Relaxed structures: Fm-3m LiCl(100) on P63mc CdSe(10-10)

7 cells of LiCl(100) on 3 of CdSe(10-10), with [01-3] along [1-21-3]; the film is strained by +3.1% and −1.8% in the plane and −0.2% along its normal. The learned potential PET-MAD placed the film on the substrate, for up to three pairs of terminations. DFT then relaxed up to 6 Å on each side of the interface, with the rest of the substrate held and the rest of the film rigid, and the same atoms of each slab alone.

The interface (36 Cd, 56 Cl, 56 Li and 36 Se atoms), relaxed in r2SCAN+rVV10:
184
Lattice="4.3285 7.0487 0 -8.6569 7.0487 0 0 0 53.76" pbc="T T F"
Se -2.165 4.154 6.536
Se 2.163 4.154 6.536
Se -2.165 11.203 6.536
Cd -6.49 6.535 7.373
Cd -2.161 6.535 7.373
Cd 2.167 6.535 7.373
Cd -4.328 3.524 7.885
Cd 0 3.524 7.885
Cd -4.328 10.572 7.885
Se 0.001 0.805 8.004
Se -4.327 7.853 8.004
Se 0.001 7.853 8.004
Se -4.329 4.354 10.438
Se -0.001 4.354 10.438
Se -4.329 11.402 10.438
Cd -4.328 7.003 10.524
Cd 0.001 7.003 10.524
Cd -4.328 14.052 10.524
Cd -2.164 3.523 11.716
Cd 2.164 3.523 11.716
Se -6.493 7.919 11.716
Se -2.164 7.919 11.716
Se 2.164 7.919 11.716
Cd -2.164 10.571 11.716
Se -2.164 4.394 14.215
Se 2.164 4.394 14.215
Cd -6.493 7.047 14.215
Cd -2.164 7.047 14.215
Cd 2.164 7.047 14.215
Se -2.164 11.443 14.215
Se 0 0.87 15.465
Cd 0 3.523 15.465
Se -4.329 7.919 15.465
Se 0 7.919 15.465
Cd -4.329 10.571 15.465
Cd 0 10.571 15.465
Se -4.329 4.394 17.964
Se 0 4.394 17.964
Cd -4.329 7.047 17.964
Cd 0 7.047 17.964
Cd 4.328 7.047 17.964
Se -4.329 11.443 17.964
Cd -2.164 3.523 19.213
Cd 2.164 3.523 19.213
Se -6.493 7.919 19.213
Se -2.164 7.919 19.213
Se 2.164 7.919 19.213
Cd -2.164 10.571 19.213
Se -2.164 4.394 21.712
Se 2.164 4.394 21.712
Cd -6.493 7.047 21.712
Cd -2.164 7.047 21.712
Cd 2.164 7.047 21.712
Se -2.164 11.443 21.712
Se -0.003 0.88 22.93
Cd -4.322 3.521 22.929
Se -4.331 7.94 22.93
Se 0 7.927 22.908
Cd 0.003 3.53 22.976
Cd -4.335 10.595 22.969
Se -4.328 4.379 25.448
Cd -4.387 7.061 25.417
Cd 0.063 7.085 25.403
Cd -0.024 0.119 25.456
Se 0.093 4.4 25.502
Se -4.26 11.479 25.489
Cd -2.122 10.136 26.183
Cd -2.118 3.371 26.436
Cd -6.388 10.294 26.423
Se -2.162 7.644 26.66
Se -6.509 7.766 26.747
Se 2.141 7.861 26.746
Cl -2.364 4.41 29.021
Cl -6.077 10.714 29.183
Li -1.774 7.205 29.27
Li -6.705 7.88 29.38
Li 1.383 8.891 29.432
Cl -1.11 9.67 29.418
Cl -3.02 12.511 29.444
Li 3.165 6.171 29.468
Cl 0.609 6.498 29.546
Cl -0.409 1.561 29.578
Li 0.085 4.052 29.598
Li -4.848 5.083 29.553
Cl -4.232 7.56 29.568
Li -3.617 10.061 29.632
Li -1.117 9.563 31.941
Li -3.001 12.616 31.938
Li -0.491 1.51 31.987
Cl 0.091 4.039 32.02
Cl -4.817 5.028 31.998
Cl 3.175 6.029 31.991
Li 0.683 6.567 31.97
Cl -1.773 7.04 31.999
Li -4.222 7.557 31.986
Cl -6.681 8.079 32.014
Cl 1.347 9.097 31.975
Cl -3.627 10.091 32.024
Li -6.091 10.583 32.033
Li -2.372 4.545 32.066
Cl -0.518 1.519 34.531
Li 0.1 4.036 34.531
Cl -2.373 4.54 34.531
Li -4.847 5.043 34.531
Li 3.192 6.05 34.531
Cl 0.718 6.554 34.531
Li -1.755 7.057 34.531
Cl -4.229 7.561 34.531
Li -6.702 8.064 34.531
Li 1.337 9.071 34.531
Cl -1.137 9.574 34.531
Li -3.61 10.078 34.531
Cl -6.083 10.581 34.531
Cl -2.992 12.595 34.531
Li -0.518 1.519 37.066
Cl 0.1 4.036 37.066
Li -2.373 4.54 37.066
Cl -4.847 5.043 37.066
Cl 3.192 6.05 37.066
Li 0.718 6.554 37.066
Cl -1.755 7.057 37.066
Li -4.229 7.561 37.066
Cl -6.702 8.064 37.066
Cl 1.337 9.071 37.066
Li -1.137 9.574 37.066
Cl -3.61 10.078 37.066
Li -6.083 10.581 37.066
Li -2.992 12.595 37.066
Cl -0.518 1.519 39.602
Li 0.1 4.036 39.602
Cl -2.373 4.54 39.602
Li -4.847 5.043 39.602
Li 3.192 6.05 39.602
Cl 0.718 6.554 39.602
Li -1.755 7.057 39.602
Cl -4.229 7.561 39.602
Li -6.702 8.064 39.602
Li 1.337 9.071 39.602
Cl -1.137 9.574 39.602
Li -3.61 10.078 39.602
Cl -6.083 10.581 39.602
Cl -2.992 12.595 39.602
Li -0.518 1.519 42.138
Cl 0.1 4.036 42.138
Li -2.373 4.54 42.138
Cl -4.847 5.043 42.138
Cl 3.192 6.05 42.138
Li 0.718 6.554 42.138
Cl -1.755 7.057 42.138
Li -4.229 7.561 42.138
Cl -6.702 8.064 42.138
Cl 1.337 9.071 42.138
Li -1.137 9.574 42.138
Cl -3.61 10.078 42.138
Li -6.083 10.581 42.138
Li -2.992 12.595 42.138
Cl -0.52 1.516 44.645
Cl -2.375 4.537 44.645
Cl 0.717 6.551 44.645
Cl -4.23 7.558 44.645
Cl -1.138 9.572 44.645
Cl -6.085 10.578 44.645
Cl -2.993 12.592 44.645
Li 0.109 4.044 44.71
Li -4.838 5.051 44.71
Li 3.201 6.058 44.71
Li -1.746 7.065 44.71
Li -6.692 8.072 44.71
Li 1.346 9.079 44.71
Li -3.601 10.086 44.71
Li -0.515 1.522 47.067
Li -2.37 4.543 47.067
Li 0.722 6.557 47.067
Li -4.225 7.564 47.067
Li -1.133 9.578 47.067
Li -6.08 10.585 47.067
Li -2.988 12.599 47.067
Cl 0.101 4.034 47.242
Cl -4.846 5.041 47.242
Cl 3.193 6.048 47.242
Cl -1.754 7.055 47.242
Cl -6.701 8.062 47.242
Cl 1.338 9.069 47.242
Cl -3.609 10.076 47.242

The strained slab of Fm-3m LiCl(100) alone (56 Cl and 56 Li atoms), relaxed in r2SCAN+rVV10:
112
Lattice="4.3285 7.0487 0 -8.6569 7.0487 0 0 0 32" pbc="T T F"
Cl -0.517 1.524 7.095
Cl -2.371 4.543 7.099
Cl 0.721 6.553 7.095
Cl -4.227 7.563 7.095
Cl -1.138 9.575 7.094
Cl -6.079 10.584 7.091
Cl -2.987 12.6 7.093
Li 0.105 4.044 7.276
Li -4.829 5.054 7.274
Li 3.19 6.043 7.275
Li -1.746 7.081 7.278
Li -6.703 8.053 7.276
Li 1.349 9.082 7.276
Li -3.609 10.091 7.274
Li -0.512 1.525 9.611
Li -2.369 4.546 9.616
Li 0.721 6.56 9.613
Li -4.224 7.567 9.613
Li -1.132 9.583 9.616
Li -6.079 10.587 9.614
Li -2.989 12.603 9.618
Cl 0.102 4.041 9.689
Cl -4.846 5.047 9.687
Cl 3.195 6.054 9.687
Cl -1.752 7.06 9.688
Cl -6.698 8.066 9.688
Cl 1.34 9.074 9.687
Cl -3.608 10.082 9.688
Cl -0.516 1.524 12.198
Li 0.103 4.042 12.198
Cl -2.371 4.545 12.198
Li -4.844 5.049 12.198
Li 3.194 6.056 12.198
Cl 0.721 6.559 12.198
Li -1.752 7.062 12.198
Cl -4.226 7.566 12.198
Li -6.699 8.069 12.198
Li 1.339 9.076 12.198
Cl -1.134 9.58 12.198
Li -3.607 10.083 12.198
Cl -6.081 10.587 12.198
Cl -2.989 12.601 12.198
Li -0.516 1.524 14.733
Cl 0.103 4.042 14.733
Li -2.371 4.545 14.733
Cl -4.844 5.049 14.733
Cl 3.194 6.056 14.733
Li 0.721 6.559 14.733
Cl -1.752 7.062 14.733
Li -4.226 7.566 14.733
Cl -6.699 8.069 14.733
Cl 1.339 9.076 14.733
Li -1.134 9.58 14.733
Cl -3.607 10.083 14.733
Li -6.081 10.587 14.733
Li -2.989 12.601 14.733
Cl -0.516 1.524 17.269
Li 0.103 4.042 17.269
Cl -2.371 4.545 17.269
Li -4.844 5.049 17.269
Li 3.194 6.056 17.269
Cl 0.721 6.559 17.269
Li -1.752 7.062 17.269
Cl -4.226 7.566 17.269
Li -6.699 8.069 17.269
Li 1.339 9.076 17.269
Cl -1.134 9.58 17.269
Li -3.607 10.083 17.269
Cl -6.081 10.587 17.269
Cl -2.989 12.601 17.269
Li -0.516 1.524 19.804
Cl 0.103 4.042 19.804
Li -2.371 4.545 19.804
Cl -4.844 5.049 19.804
Cl 3.194 6.056 19.804
Li 0.721 6.559 19.804
Cl -1.752 7.062 19.804
Li -4.226 7.566 19.804
Cl -6.699 8.069 19.804
Cl 1.339 9.076 19.804
Li -1.134 9.58 19.804
Cl -3.607 10.083 19.804
Li -6.081 10.587 19.804
Li -2.989 12.601 19.804
Cl -0.517 1.521 22.312
Cl -2.372 4.542 22.312
Cl 0.719 6.556 22.312
Cl -4.227 7.563 22.312
Cl -1.136 9.577 22.312
Cl -6.082 10.584 22.312
Cl -2.991 12.598 22.312
Li 0.112 4.05 22.377
Li -4.835 5.056 22.377
Li 3.204 6.063 22.377
Li -1.743 7.07 22.377
Li -6.69 8.077 22.377
Li 1.349 9.084 22.377
Li -3.598 10.091 22.377
Li -0.512 1.528 24.734
Li -2.367 4.548 24.734
Li 0.725 6.562 24.734
Li -4.222 7.569 24.734
Li -1.131 9.583 24.734
Li -6.077 10.59 24.734
Li -2.986 12.604 24.734
Cl 0.104 4.04 24.909
Cl -4.843 5.046 24.909
Cl 3.196 6.053 24.909
Cl -1.751 7.06 24.909
Cl -6.698 8.067 24.909
Cl 1.341 9.074 24.909
Cl -3.606 10.081 24.909
